Relaxed point defects in YAlC (Cmcm)

Each is one defect in a periodic cell, named by the atoms that it adds and removes. Nearby atoms may have rearranged, and its site needn't be the most stable one. Unless it was free, the lattice is the bulk crystal's, which may come from another functional.

One Al vacancy (Al17C18Y18), relaxed in r2SCAN:
53
Lattice="-5.4213 -8.0067 0 0 -16.0134 0 0 0 11.1413" pbc="T T T"
Al -1.579 -16.88 0.928
Y 0 -13.271 0.928
Y -3.604 -13.143 0.928
C 0 -10.97 0.928
C -3.605 -10.762 0.928
Al -3.842 -8.874 0.928
Y -1.818 -5.136 0.928
C -1.817 -2.756 0.928
Al 0 -7.184 2.465
Y -3.668 -18.784 2.707
Y -1.753 -10.777 2.707
C -3.602 -21.248 2.8
Al -1.946 -15.132 2.766
C -1.82 -13.241 2.8
Al -3.475 -7.126 2.766
C 0 -5.26 2.791
Y 0 -2.851 2.807
Al 0 -8.825 4.522
Al -1.794 -16.9 4.626
Y -3.623 -13.208 4.625
Y 0 -13.176 4.619
C -3.612 -10.796 4.641
C 0 -10.742 4.635
Al -3.628 -8.894 4.626
Y -1.799 -5.201 4.625
C -1.809 -2.789 4.641
C -3.62 -21.233 6.499
Y -3.627 -18.805 6.499
Al -1.792 -15.129 6.499
C -1.801 -13.226 6.499
Y -1.795 -10.798 6.499
Al 0 -7.154 6.499
Al -3.629 -7.123 6.499
C 0 -5.243 6.499
Y 0 -2.827 6.499
Al -1.794 -16.9 8.372
Y -3.623 -13.208 8.373
Y 0 -13.176 8.38
C -3.612 -10.796 8.357
C 0 -10.742 8.363
Al -3.628 -8.894 8.372
Y -1.799 -5.201 8.373
C -1.809 -2.789 8.357
Al 0 -8.825 8.477
C -3.602 -21.248 10.198
Al -1.946 -15.132 10.232
C -1.82 -13.241 10.198
Al -3.475 -7.126 10.232
C 0 -5.26 10.207
Y 0 -2.851 10.191
Y -3.668 -18.784 10.292
Y -1.753 -10.777 10.292
Al 0 -7.184 10.533
